Relaxed surfaces of Gd2IrO6 (P2/c)

Miller indices refer to the conventional cell with roughly a = 7.7 Å, b = 5.4 Å, c = 11.5 Å, beta = 104.4°. A slab's termination, or an adsorbate's site, needn't be the most stable one. Unless it was free, the lattice is the bulk crystal's, which may come from another functional.

A (013) slab with OH added as an adsorbate (24 Gd, 1 H, 12 Ir and 73 O atoms, net moment 1.2 μB), relaxed in r2SCAN with the first 35 atoms held:
110
Lattice="7.7131 0 0 -2.8227 19.776 0 0 0 24.3906" pbc="T T F"
O 5.123 4.022 6.304
O 1.424 1.33 6.706
O -0.173 11.152 6.889
O 4.883 14.845 6.915
O 1.073 8.408 6.964
O 5.216 8.472 7.205
O 3.63 12.314 7.232
O 4.126 0.708 7.299
O 3.534 17.95 7.262
O -0.006 18.169 7.301
O -0.521 4.932 7.621
O 2.143 14.535 7.638
Ir 2.438 0.177 7.715
Gd 1.023 3.342 7.806
O 2.892 9.924 7.835
Ir 1.067 10.117 7.846
Gd 5.23 10.626 7.759
Gd -0.753 7.171 7.853
Gd 3.269 7.633 7.878
Gd -2.195 16.985 7.967
Gd 6.296 0.2 8.146
Ir 5.36 4.12 8.061
Gd 0.226 13.371 8.099
Ir 3.949 13.878 8.09
Gd 1.9 16.799 8.136
O 6.553 2.495 8.295
O 4.826 6.005 8.34
O 3.537 3.591 8.366
O -2.085 19.217 8.46
O 5.761 12.86 8.6
O -0.464 15.478 8.586
O -0.429 9.439 8.836
O 1.584 6.449 8.944
O 1.191 11.614 9.034
O 3.955 15.877 9.044
O 2.198 1.414 9.222
O 2.091 18.914 9.531
O 0.95 3.87 9.9
O 4.864 10.431 9.912
O 3.453 13.446 9.909
O -0.664 6.796 10.104
O 3.727 8.018 10.147
O 5.34 4.063 10.151
O 1.425 16.174 10.255
O -1.331 17.224 10.25
O 0.201 13.731 10.443
O 6.91 0.418 10.601
Ir 1.01 5.765 10.615
Ir -0.343 15.636 10.567
Gd 3.203 3.064 10.668
Gd -1.424 19.483 10.715
Gd 4.972 6.194 10.818
O 2.128 9.947 10.871
Gd 5.697 12.513 10.857
Gd 6.915 2.727 11.04
O 2.76 5.276 11.011
Gd -0.034 9.008 11.113
Gd 3.534 15.593 11.137
Gd 1.73 12.184 11.23
Ir 3.905 9.512 11.308
O -1.999 14.787 11.34
O 4.697 1.476 11.427
Ir 2.419 19.385 11.353
O 0.639 18.836 11.631
O -0.407 11.181 11.726
O 3.399 17.765 11.686
O 1.263 7.262 11.763
O -0.114 4.884 11.931
O 5.583 8.648 11.863
O 1.489 1.785 12.048
O 3.952 11.465 12.016
O -0.02 16.087 12.387
O 2.162 14.232 12.526
O 4.076 3.669 12.827
O -1.865 19.11 12.841
O 4.754 6.256 12.973
O 3.347 9.097 13.118
O 6.932 2.294 13.279
O 2.522 19.508 13.332
O 0.227 9.25 13.522
O 1.448 11.723 13.498
O 4.116 15.619 13.463
O -1.644 12.662 13.7
Gd -1.412 14.97 13.732
Gd 0.153 18.198 13.723
Ir 0.971 1.26 13.814
Gd 4.754 1.934 13.931
O 2.161 5.316 13.856
Ir -0.328 11.082 13.854
Gd 4.267 17.965 13.89
Gd 1.824 7.536 13.956
Gd 0.002 4.568 14.101
Gd 5.731 7.946 14.123
Gd 3.975 11.549 14.135
Ir 2.37 14.936 14.185
O 2.784 0.656 14.252
Ir 3.999 5.03 14.275
O 5.603 10.195 14.369
O -0.164 6.767 14.567
O 2.097 16.701 14.573
O -1.492 17.015 14.594
O 0.688 14.478 14.728
O 1.208 2.771 14.827
O 5.667 4.444 14.848
O -0.011 0.288 14.952
O 3.891 6.685 15.248
O 3.311 13.774 15.154
H 2.579 3.222 15.322
O 3.526 3.509 15.461
O -0.027 11.162 15.601

A (013) slab with OH added as an adsorbate (24 Gd, 1 H, 12 Ir and 73 O atoms, net moment 0.7 μB), relaxed in r2SCAN with the first 35 atoms held:
110
Lattice="7.7131 0 0 -2.8227 19.776 0 0 0 24.3906" pbc="T T F"
O 5.123 4.022 6.304
O 1.424 1.33 6.706
O -0.173 11.152 6.889
O 4.883 14.845 6.915
O 1.073 8.408 6.964
O 5.216 8.472 7.205
O 3.63 12.314 7.232
O 4.126 0.708 7.299
O 3.534 17.95 7.262
O -0.006 18.169 7.301
O -0.521 4.932 7.621
O 2.143 14.535 7.638
Ir 2.438 0.177 7.715
Gd 1.023 3.342 7.806
O 2.892 9.924 7.835
Ir 1.067 10.117 7.846
Gd 5.23 10.626 7.759
Gd -0.753 7.171 7.853
Gd 3.269 7.633 7.878
Gd -2.195 16.985 7.967
Gd 6.296 0.2 8.146
Ir 5.36 4.12 8.061
Gd 0.226 13.371 8.099
Ir 3.949 13.878 8.09
Gd 1.9 16.799 8.136
O 6.553 2.495 8.295
O 4.826 6.005 8.34
O 3.537 3.591 8.366
O -2.085 19.217 8.46
O 5.761 12.86 8.6
O -0.464 15.478 8.586
O -0.429 9.439 8.836
O 1.584 6.449 8.944
O 1.191 11.614 9.034
O 3.955 15.877 9.044
O 2.191 1.414 9.224
O 2.07 18.929 9.529
O 0.963 3.876 9.889
O 4.85 10.429 9.896
O 3.46 13.447 9.893
O -0.669 6.774 10.094
O 3.696 7.999 10.092
O 5.336 4.079 10.158
O -1.307 17.237 10.25
O 1.437 16.167 10.251
O 0.21 13.738 10.459
O 6.912 0.423 10.582
Ir 1.008 5.77 10.615
Ir -0.337 15.637 10.567
Gd 3.203 3.078 10.666
Gd -1.42 19.482 10.706
Gd 4.955 6.23 10.81
O 2.099 9.927 10.853
Gd 5.658 12.509 10.878
Gd 6.92 2.736 10.984
O 2.758 5.292 11.023
Gd -0.06 9.009 11.106
Gd 3.508 15.557 11.162
Ir 3.874 9.485 11.274
Gd 1.711 12.175 11.272
O -1.996 14.814 11.326
Ir 2.414 19.41 11.346
O 4.716 1.508 11.403
O -0.447 11.17 11.711
O 3.379 17.796 11.681
O 0.629 18.876 11.652
O 1.217 7.253 11.787
O 5.56 8.591 11.803
O -0.1 4.857 11.927
O 1.492 1.808 12.029
O 3.923 11.374 12.003
O 0.019 16.089 12.383
O 2.639 13.878 12.644
O 3.933 3.635 12.863
O -1.911 19.225 12.854
O 4.823 6.164 12.986
O 3.317 8.882 13
O 6.963 2.233 13.225
O 2.525 19.575 13.319
O 4.148 15.788 13.443
O 0.093 9.233 13.547
O 1.371 11.658 13.524
O -1.659 12.739 13.605
Gd -1.414 15.03 13.737
Gd 0.218 18.188 13.746
Ir 0.972 1.285 13.789
Ir -0.444 11.102 13.836
O 2.141 5.371 13.925
Gd 4.229 18.018 13.921
Gd 4.778 1.99 13.957
Gd 1.721 7.577 13.983
Gd -0.033 4.608 14.088
Gd 5.653 8.018 14.071
Gd 3.886 11.828 14.099
Ir 2.438 15.058 14.175
O 2.75 0.708 14.26
Ir 3.984 5.018 14.287
O 5.446 10.29 14.282
O -0.259 6.753 14.558
O 0.747 14.563 14.617
O 2.077 16.865 14.586
O -1.467 17.093 14.58
O 1.204 2.784 14.788
O 5.636 4.248 14.78
O -0.03 0.361 14.968
O 3.442 13.869 15.149
O 3.959 6.646 15.269
H 2.543 3.286 15.405
O 3.486 3.55 15.534
O -0.198 11.206 15.591

A (013) slab with O added as an adsorbate (24 Gd, 12 Ir and 73 O atoms, net moment 2 μB), relaxed in r2SCAN with the first 35 atoms held:
109
Lattice="7.7131 0 0 -2.8227 19.776 0 0 0 24.3906" pbc="T T F"
O 5.123 4.022 6.304
O 1.424 1.33 6.706
O -0.173 11.152 6.889
O 4.883 14.845 6.915
O 1.073 8.408 6.964
O 5.216 8.472 7.205
O 3.63 12.314 7.232
O 4.126 0.708 7.299
O 3.534 17.95 7.262
O -0.006 18.169 7.301
O -0.521 4.932 7.621
O 2.143 14.535 7.638
Ir 2.438 0.177 7.715
Gd 1.023 3.342 7.806
O 2.892 9.924 7.835
Ir 1.067 10.117 7.846
Gd 5.23 10.626 7.759
Gd -0.753 7.171 7.853
Gd 3.269 7.633 7.878
Gd -2.195 16.985 7.967
Gd 6.296 0.2 8.146
Ir 5.36 4.12 8.061
Gd 0.226 13.371 8.099
Ir 3.949 13.878 8.09
Gd 1.9 16.799 8.136
O 6.553 2.495 8.295
O 4.826 6.005 8.34
O 3.537 3.591 8.366
O -2.085 19.217 8.46
O 5.761 12.86 8.6
O -0.464 15.478 8.586
O -0.429 9.439 8.836
O 1.584 6.449 8.944
O 1.191 11.614 9.034
O 3.955 15.877 9.044
O 2.19 1.408 9.226
O 2.088 18.931 9.531
O 0.957 3.892 9.891
O 4.863 10.393 9.907
O 3.45 13.441 9.901
O -0.685 6.787 10.079
O 3.697 7.973 10.1
O 5.348 4.076 10.154
O 1.431 16.179 10.261
O -1.302 17.244 10.255
O 0.218 13.744 10.473
O 6.935 0.432 10.59
Gd 3.201 3.081 10.623
Ir 0.997 5.789 10.613
Ir -0.342 15.637 10.565
Gd -1.413 19.485 10.711
Gd 4.969 6.207 10.841
O 2.092 9.914 10.852
Gd 5.644 12.508 10.873
Gd 6.953 2.754 11.011
O 2.754 5.312 11.009
Gd -0.101 9.016 11.095
Gd 3.489 15.539 11.169
Ir 3.86 9.458 11.276
Gd 1.724 12.172 11.265
O -2.005 14.815 11.323
Ir 2.448 19.406 11.34
O 4.739 1.513 11.416
O 0.661 18.88 11.649
O -0.452 11.172 11.703
O 3.417 17.801 11.678
O 1.187 7.278 11.77
O 5.542 8.528 11.828
O -0.163 4.912 11.916
O 1.509 1.845 11.991
O 3.918 11.342 11.997
O -0.003 16.084 12.392
O 2.808 13.806 12.71
O 3.884 3.621 12.77
O -1.848 19.253 12.898
O 3.3 8.815 12.994
O 4.97 5.997 13.081
O 7.003 2.398 13.285
O 2.604 19.578 13.318
O 4.159 15.854 13.434
O 0.054 9.233 13.541
O 1.362 11.661 13.519
O -1.627 12.744 13.588
O 1.973 5.408 13.661
Gd -1.466 15.02 13.722
Gd 0.25 18.141 13.715
Ir 1.14 1.326 13.777
Gd 4.811 1.969 13.85
Ir -0.457 11.103 13.826
Gd 4.289 18.059 13.924
Gd 1.643 7.587 14.001
Gd -0.328 4.676 14.079
Gd 5.562 8.042 14.078
Gd 3.863 11.884 14.081
O 2.864 0.664 14.217
Ir 3.74 4.97 14.17
Ir 2.464 15.067 14.194
O 5.424 10.31 14.264
O 1.47 3.092 14.621
O -0.36 6.783 14.649
O 0.81 14.512 14.575
O 2.148 16.858 14.561
O -1.434 17.088 14.601
O 5.269 4.078 14.943
O 0.111 0.595 15.029
O 2.756 3.402 15.143
O 3.675 6.633 15.146
O 3.617 13.924 15.092
O -0.209 11.207 15.583

A (013) slab with O added as an adsorbate (24 Gd, 12 Ir and 73 O atoms, net moment 2 μB), relaxed in r2SCAN with the first 35 atoms held:
109
Lattice="7.7131 0 0 -2.8227 19.776 0 0 0 24.3906" pbc="T T F"
O 5.123 4.022 6.304
O 1.424 1.33 6.706
O -0.173 11.152 6.889
O 4.883 14.845 6.915
O 1.073 8.408 6.964
O 5.216 8.472 7.205
O 3.63 12.314 7.232
O 4.126 0.708 7.299
O 3.534 17.95 7.262
O -0.006 18.169 7.301
O -0.521 4.932 7.621
O 2.143 14.535 7.638
Ir 2.438 0.177 7.715
Gd 1.023 3.342 7.806
O 2.892 9.924 7.835
Ir 1.067 10.117 7.846
Gd 5.23 10.626 7.759
Gd -0.753 7.171 7.853
Gd 3.269 7.633 7.878
Gd -2.195 16.985 7.967
Gd 6.296 0.2 8.146
Ir 5.36 4.12 8.061
Gd 0.226 13.371 8.099
Ir 3.949 13.878 8.09
Gd 1.9 16.799 8.136
O 6.553 2.495 8.295
O 4.826 6.005 8.34
O 3.537 3.591 8.366
O -2.085 19.217 8.46
O 5.761 12.86 8.6
O -0.464 15.478 8.586
O -0.429 9.439 8.836
O 1.584 6.449 8.944
O 1.191 11.614 9.034
O 3.955 15.877 9.044
O 2.189 1.418 9.222
O 2.061 18.946 9.531
O 0.971 3.887 9.886
O 4.854 10.408 9.904
O 3.455 13.442 9.903
O -0.682 6.765 10.085
O 3.696 7.979 10.101
O 5.335 4.08 10.163
O -1.301 17.24 10.249
O 1.441 16.172 10.251
O 0.214 13.741 10.465
O 6.908 0.432 10.574
Gd 3.197 3.088 10.649
Ir 1.003 5.781 10.614
Ir -0.333 15.64 10.566
Gd -1.419 19.483 10.71
Gd 4.96 6.211 10.862
O 2.096 9.918 10.861
Gd 5.643 12.519 10.869
Gd 6.934 2.739 10.975
O 2.755 5.31 11.03
Gd -0.088 9.022 11.09
Gd 3.508 15.551 11.158
Ir 3.866 9.465 11.272
Gd 1.713 12.178 11.269
O -1.993 14.819 11.329
Ir 2.42 19.416 11.345
O 4.712 1.532 11.433
O -0.465 11.177 11.709
O 3.381 17.806 11.671
O 0.637 18.885 11.657
O 1.185 7.273 11.776
O 5.554 8.535 11.804
O -0.104 4.868 11.916
O 1.507 1.805 12
O 3.918 11.35 12.008
O 0.028 16.096 12.382
O 2.689 13.848 12.669
O 3.875 3.674 12.868
O -1.898 19.234 12.854
O 3.324 8.81 12.985
O 4.984 5.988 13.076
O 6.959 2.268 13.209
O 2.548 19.58 13.322
O 4.154 15.812 13.437
O 0.051 9.237 13.533
O 1.35 11.656 13.525
O -1.666 12.752 13.609
Gd -1.407 15.047 13.733
Gd 0.221 18.205 13.749
Ir 1.019 1.339 13.781
O 2.075 5.435 13.815
Ir -0.471 11.112 13.832
Gd 4.792 1.983 13.893
Gd 4.255 18.043 13.92
Gd 1.661 7.608 13.98
Gd 5.636 8.026 14.046
Gd -0.159 4.646 14.08
Gd 3.879 11.88 14.092
O 2.791 0.724 14.243
Ir 2.451 15.075 14.176
Ir 3.856 4.978 14.343
O 5.414 10.301 14.274
O -0.298 6.779 14.627
O 0.759 14.567 14.602
O 2.085 16.875 14.589
O -1.456 17.102 14.588
O 1.251 2.871 14.663
O 5.55 4.14 14.853
O 0.059 0.409 14.982
O 3.831 6.646 15.175
O 3.458 13.912 15.176
O 3.276 3.698 15.418
O -0.225 11.206 15.587

A (013) slab with O2H added as an adsorbate (24 Gd, 1 H, 12 Ir and 74 O atoms, net moment 1 μB), relaxed in r2SCAN with the first 35 atoms held:
111
Lattice="7.7131 0 0 -2.8227 19.776 0 0 0 24.3906" pbc="T T F"
O 5.123 4.022 6.304
O 1.424 1.33 6.706
O -0.173 11.152 6.889
O 4.883 14.845 6.915
O 1.073 8.408 6.964
O 5.216 8.472 7.205
O 3.63 12.314 7.232
O 4.126 0.708 7.299
O 3.534 17.95 7.262
O -0.006 18.169 7.301
O -0.521 4.932 7.621
O 2.143 14.535 7.638
Ir 2.438 0.177 7.715
Gd 1.023 3.342 7.806
O 2.892 9.924 7.835
Ir 1.067 10.117 7.846
Gd 5.23 10.626 7.759
Gd -0.753 7.171 7.853
Gd 3.269 7.633 7.878
Gd -2.195 16.985 7.967
Gd 6.296 0.2 8.146
Ir 5.36 4.12 8.061
Gd 0.226 13.371 8.099
Ir 3.949 13.878 8.09
Gd 1.9 16.799 8.136
O 6.553 2.495 8.295
O 4.826 6.005 8.34
O 3.537 3.591 8.366
O -2.085 19.217 8.46
O 5.761 12.86 8.6
O -0.464 15.478 8.586
O -0.429 9.439 8.836
O 1.584 6.449 8.944
O 1.191 11.614 9.034
O 3.955 15.877 9.044
O 2.19 1.418 9.22
O 2.058 18.933 9.521
O 0.967 3.89 9.888
O 4.854 10.426 9.895
O 3.454 13.444 9.896
O -0.671 6.768 10.093
O 3.686 7.995 10.08
O 5.334 4.083 10.173
O -1.308 17.235 10.249
O 1.435 16.167 10.252
O 0.208 13.739 10.463
O 6.898 0.424 10.568
Ir 1.015 5.779 10.622
Ir -0.339 15.638 10.565
Gd 3.187 3.079 10.682
Gd -1.43 19.483 10.705
Gd 4.956 6.236 10.803
O 2.084 9.926 10.832
Gd 5.645 12.514 10.873
Gd 6.932 2.736 10.977
O 2.772 5.305 11.027
Gd -0.082 9.01 11.107
Gd 3.502 15.548 11.158
Ir 3.855 9.483 11.258
Gd 1.702 12.175 11.269
O -1.999 14.818 11.325
Ir 2.41 19.405 11.335
O 4.714 1.521 11.418
O 0.622 18.879 11.642
O -0.462 11.17 11.71
O 3.368 17.793 11.665
O 1.205 7.264 11.789
O 5.539 8.553 11.793
O -0.084 4.856 11.938
O 1.467 1.793 11.975
O 3.906 11.365 11.995
O 0.02 16.088 12.384
O 2.67 13.852 12.665
O -1.939 19.225 12.844
O 3.72 3.572 12.962
O 4.938 6.012 13.011
O 3.294 8.863 12.964
O 6.943 2.281 13.234
O 2.527 19.56 13.313
O 4.141 15.805 13.436
O 1.353 11.662 13.528
O 0.065 9.25 13.555
O -1.673 12.753 13.591
Gd -1.421 15.04 13.734
Gd 0.211 18.183 13.733
Ir 0.978 1.32 13.763
O 2.071 5.411 13.8
Ir -0.469 11.116 13.833
Gd 4.747 1.95 13.903
Gd 4.232 18.031 13.922
Gd 1.679 7.616 14.018
Gd -0.168 4.621 14.095
Gd 5.577 8.047 14.058
Gd 3.861 11.873 14.085
O 2.746 0.675 14.222
Ir 2.437 15.068 14.175
Ir 3.857 5.091 14.258
O 5.412 10.315 14.268
O 1.328 2.851 14.601
O -0.327 6.748 14.584
O 0.747 14.561 14.608
O 2.072 16.869 14.597
O -1.472 17.097 14.589
O 5.442 4.168 14.832
O 0.007 0.416 14.979
O 3.768 6.883 15.092
O 3.45 13.906 15.171
O -0.235 11.229 15.588
O 3.186 4.314 15.935
O 3.596 2.953 16.163
H 4.219 3.102 16.888

A (013) slab with O2H added as an adsorbate (24 Gd, 1 H, 12 Ir and 74 O atoms, net moment 1 μB), relaxed in r2SCAN with the first 35 atoms held:
111
Lattice="7.7131 0 0 -2.8227 19.776 0 0 0 24.3906" pbc="T T F"
O 5.123 4.022 6.304
O 1.424 1.33 6.706
O -0.173 11.152 6.889
O 4.883 14.845 6.915
O 1.073 8.408 6.964
O 5.216 8.472 7.205
O 3.63 12.314 7.232
O 4.126 0.708 7.299
O 3.534 17.95 7.262
O -0.006 18.169 7.301
O -0.521 4.932 7.621
O 2.143 14.535 7.638
Ir 2.438 0.177 7.715
Gd 1.023 3.342 7.806
O 2.892 9.924 7.835
Ir 1.067 10.117 7.846
Gd 5.23 10.626 7.759
Gd -0.753 7.171 7.853
Gd 3.269 7.633 7.878
Gd -2.195 16.985 7.967
Gd 6.296 0.2 8.146
Ir 5.36 4.12 8.061
Gd 0.226 13.371 8.099
Ir 3.949 13.878 8.09
Gd 1.9 16.799 8.136
O 6.553 2.495 8.295
O 4.826 6.005 8.34
O 3.537 3.591 8.366
O -2.085 19.217 8.46
O 5.761 12.86 8.6
O -0.464 15.478 8.586
O -0.429 9.439 8.836
O 1.584 6.449 8.944
O 1.191 11.614 9.034
O 3.955 15.877 9.044
O 2.193 1.418 9.228
O 2.062 18.944 9.524
O 0.974 3.884 9.888
O 4.843 10.425 9.893
O 3.45 13.442 9.9
O -0.666 6.769 10.092
O 3.677 7.999 10.08
O 5.324 4.073 10.187
O -1.302 17.238 10.249
O 1.434 16.169 10.252
O 0.209 13.74 10.462
O 6.907 0.426 10.583
Ir 1.018 5.779 10.622
Ir -0.339 15.634 10.562
Gd 3.192 3.074 10.686
Gd -1.426 19.479 10.702
Gd 4.952 6.244 10.788
O 2.085 9.925 10.849
Gd 5.642 12.512 10.868
Gd 6.943 2.745 10.989
O 2.769 5.288 11.039
Gd -0.075 9.011 11.096
Gd 3.499 15.537 11.152
Ir 3.859 9.482 11.263
Gd 1.704 12.172 11.265
O -1.998 14.817 11.322
Ir 2.413 19.406 11.342
O 4.712 1.522 11.448
O 0.63 18.879 11.644
O -0.464 11.172 11.703
O 3.363 17.784 11.666
O 1.215 7.267 11.783
O 5.545 8.567 11.779
O -0.076 4.867 11.936
O 1.488 1.812 12.038
O 3.912 11.362 11.997
O 0.021 16.076 12.388
O 2.664 13.84 12.661
O -1.901 19.15 12.838
O 4.844 6.075 12.965
O 3.308 8.86 12.982
O 3.729 3.581 13.077
O 6.964 2.319 13.216
O 2.53 19.536 13.323
O 4.144 15.776 13.433
O 0.057 9.242 13.535
O 1.354 11.65 13.522
O -1.678 12.741 13.599
Gd -1.42 15.015 13.736
Gd 0.232 18.109 13.719
Ir 0.993 1.181 13.764
Ir -0.47 11.109 13.827
Gd 4.878 1.931 13.94
O 2.091 5.46 13.934
Gd 4.226 17.991 13.921
Gd 1.668 7.628 14.001
Gd 5.62 8.029 14.04
Gd -0.064 4.612 14.103
Gd 3.862 11.839 14.09
O 2.734 0.625 14.24
Ir 2.442 15.039 14.178
Ir 3.932 5.076 14.309
O 5.42 10.297 14.268
O -0.313 6.762 14.556
O 0.749 14.545 14.611
O 2.088 16.843 14.604
O -1.471 17.069 14.597
O 5.55 4.228 14.809
O 7.605 0.421 14.943
O 1.177 2.788 14.874
O 3.932 6.756 15.216
O 3.453 13.873 15.168
H 1.945 2.65 15.444
O -0.226 11.21 15.583
O 3.286 4.074 15.935
O 3.722 2.836 16.031

A (013) slab with O2H added as an adsorbate (24 Gd, 1 H, 12 Ir and 74 O atoms, net moment 3 μB), relaxed in r2SCAN with the first 35 atoms held:
111
Lattice="7.7131 0 0 -2.8227 19.776 0 0 0 24.3906" pbc="T T F"
O 5.123 4.022 6.304
O 1.424 1.33 6.706
O -0.173 11.152 6.889
O 4.883 14.845 6.915
O 1.073 8.408 6.964
O 5.216 8.472 7.205
O 3.63 12.314 7.232
O 4.126 0.708 7.299
O 3.534 17.95 7.262
O -0.006 18.169 7.301
O -0.521 4.932 7.621
O 2.143 14.535 7.638
Ir 2.438 0.177 7.715
Gd 1.023 3.342 7.806
O 2.892 9.924 7.835
Ir 1.067 10.117 7.846
Gd 5.23 10.626 7.759
Gd -0.753 7.171 7.853
Gd 3.269 7.633 7.878
Gd -2.195 16.985 7.967
Gd 6.296 0.2 8.146
Ir 5.36 4.12 8.061
Gd 0.226 13.371 8.099
Ir 3.949 13.878 8.09
Gd 1.9 16.799 8.136
O 6.553 2.495 8.295
O 4.826 6.005 8.34
O 3.537 3.591 8.366
O -2.085 19.217 8.46
O 5.761 12.86 8.6
O -0.464 15.478 8.586
O -0.429 9.439 8.836
O 1.584 6.449 8.944
O 1.191 11.614 9.034
O 3.955 15.877 9.044
O 2.196 1.417 9.221
O 2.063 18.939 9.525
O 0.972 3.881 9.887
O 4.844 10.436 9.89
O 3.457 13.447 9.89
O -0.667 6.766 10.096
O 3.68 8.006 10.078
O 5.331 4.076 10.181
O 1.435 16.164 10.25
O -1.306 17.232 10.249
O 0.209 13.735 10.458
O 6.908 0.426 10.574
Ir 1.018 5.775 10.627
Ir -0.339 15.634 10.565
Gd 3.195 3.073 10.688
Gd -1.421 19.48 10.702
Gd 4.95 6.243 10.796
O 2.086 9.93 10.845
Gd 5.651 12.508 10.878
Gd 6.944 2.744 10.979
O 2.772 5.29 11.028
Gd -0.069 9.003 11.098
Gd 3.503 15.55 11.162
Ir 3.861 9.487 11.26
Gd 1.701 12.172 11.273
O -1.998 14.813 11.322
Ir 2.417 19.411 11.343
O 4.727 1.528 11.436
O 0.631 18.88 11.647
O -0.457 11.168 11.708
O 3.368 17.789 11.665
O 1.217 7.266 11.781
O 5.547 8.581 11.777
O 1.496 1.779 11.994
O -0.054 4.847 11.953
O 3.912 11.371 11.996
O 0.022 16.079 12.383
O 2.655 13.855 12.652
O -1.924 19.188 12.834
O 3.723 3.586 13.038
O 4.888 6.067 12.962
O 3.309 8.869 12.977
O 6.99 2.263 13.224
O 2.537 19.55 13.317
O 4.147 15.781 13.438
O 0.058 9.24 13.537
O 1.359 11.647 13.527
O -1.665 12.736 13.59
Gd -1.415 15.026 13.737
Gd 0.221 18.165 13.735
Ir 0.984 1.261 13.76
Ir -0.466 11.102 13.831
Gd 4.83 1.951 13.948
O 2.093 5.469 13.871
Gd 4.234 18.008 13.923
Gd 1.693 7.615 14.008
Gd 5.621 8.008 14.038
Gd -0.059 4.608 14.132
Gd 3.865 11.835 14.091
O 2.752 0.659 14.241
Ir 2.44 15.048 14.175
Ir 3.917 5.072 14.304
O 5.426 10.294 14.264
O -0.298 6.755 14.571
O 0.749 14.547 14.611
O 2.077 16.851 14.588
O -1.464 17.079 14.586
O 1.296 2.769 14.727
O 5.542 4.173 14.775
O -0.029 0.369 14.953
O 3.906 6.773 15.186
O 3.448 13.871 15.158
H 2.571 2.539 15.561
O -0.224 11.216 15.582
O 3.479 2.791 15.928
O 3.25 4.208 15.952

A (013) slab (24 Gd, 12 Ir and 72 O atoms, net moment 2 μB), relaxed in r2SCAN with the first 35 atoms held:
108
Lattice="7.7131 0 0 -2.8227 19.776 0 0 0 24.3906" pbc="T T F"
O 5.123 4.022 6.304
O 1.424 1.33 6.706
O -0.173 11.152 6.889
O 4.883 14.845 6.915
O 1.073 8.408 6.964
O 5.216 8.472 7.205
O 3.63 12.314 7.232
O 4.126 0.708 7.299
O 3.534 17.95 7.262
O -0.006 18.169 7.301
O -0.521 4.932 7.621
O 2.143 14.535 7.638
Ir 2.438 0.177 7.715
Gd 1.023 3.342 7.806
O 2.892 9.924 7.835
Ir 1.067 10.117 7.846
Gd 5.23 10.626 7.759
Gd -0.753 7.171 7.853
Gd 3.269 7.633 7.878
Gd -2.195 16.985 7.967
Gd 6.296 0.2 8.146
Ir 5.36 4.12 8.061
Gd 0.226 13.371 8.099
Ir 3.949 13.878 8.09
Gd 1.9 16.799 8.136
O 6.553 2.495 8.295
O 4.826 6.005 8.34
O 3.537 3.591 8.366
O -2.085 19.217 8.46
O 5.761 12.86 8.6
O -0.464 15.478 8.586
O -0.429 9.439 8.836
O 1.584 6.449 8.944
O 1.191 11.614 9.034
O 3.955 15.877 9.044
O 2.175 1.428 9.214
O 2.049 18.935 9.508
O 0.972 3.911 9.885
O 4.862 10.413 9.9
O 3.452 13.437 9.902
O -0.665 6.743 10.1
O 3.69 7.986 10.077
O 5.35 4.086 10.179
O -1.305 17.239 10.243
O 1.435 16.168 10.253
O 0.208 13.738 10.466
O 6.885 0.436 10.568
Gd 3.173 3.071 10.627
Ir 1.028 5.781 10.631
Ir -0.341 15.644 10.567
Gd -1.443 19.492 10.732
Gd 4.964 6.235 10.797
O 2.088 9.924 10.835
Gd 5.643 12.526 10.868
Gd 6.952 2.732 11.019
O 2.794 5.332 11.052
Gd -0.082 9.023 11.095
Gd 3.503 15.542 11.157
Ir 3.855 9.474 11.256
Gd 1.71 12.186 11.262
O -2.001 14.82 11.321
Ir 2.401 19.39 11.322
O 4.677 1.521 11.419
O 3.363 17.793 11.648
O 0.624 18.865 11.636
O -0.467 11.171 11.707
O 1.193 7.268 11.811
O 5.547 8.511 11.788
O 1.432 1.821 11.986
O 0.021 4.841 11.987
O 3.911 11.344 12.002
O 0.011 16.099 12.382
O 2.71 13.828 12.676
O -1.898 19.166 12.848
O 3.692 3.641 12.854
O 3.298 8.807 12.943
O 5.316 5.814 13.055
O 6.839 2.392 13.287
O 2.525 19.556 13.302
O 4.146 15.817 13.428
O 0.057 9.251 13.547
O 1.344 11.667 13.522
O -1.671 12.761 13.59
Gd -1.414 15.056 13.744
Ir 0.932 1.379 13.798
Gd 4.658 1.888 13.791
Ir -0.478 11.137 13.826
Gd 0.16 18.232 13.751
Gd 4.253 18.046 13.922
Ir 3.816 5.138 14.045
Gd 1.616 7.624 14.011
Gd 5.637 8.085 14.038
Gd -0.351 4.636 14.127
O 1.993 5.335 14.056
Gd 3.861 11.917 14.083
Ir 2.446 15.08 14.173
O 2.739 0.724 14.251
O 5.403 10.325 14.265
O 0.758 14.55 14.589
O 2.066 16.865 14.587
O -1.474 17.085 14.625
O 1.252 2.943 14.652
O -0.332 6.786 14.686
O 3.811 6.85 14.923
O 0.003 0.415 14.979
O 5.06 4.097 14.997
O 3.463 13.93 15.183
O -0.242 11.235 15.583
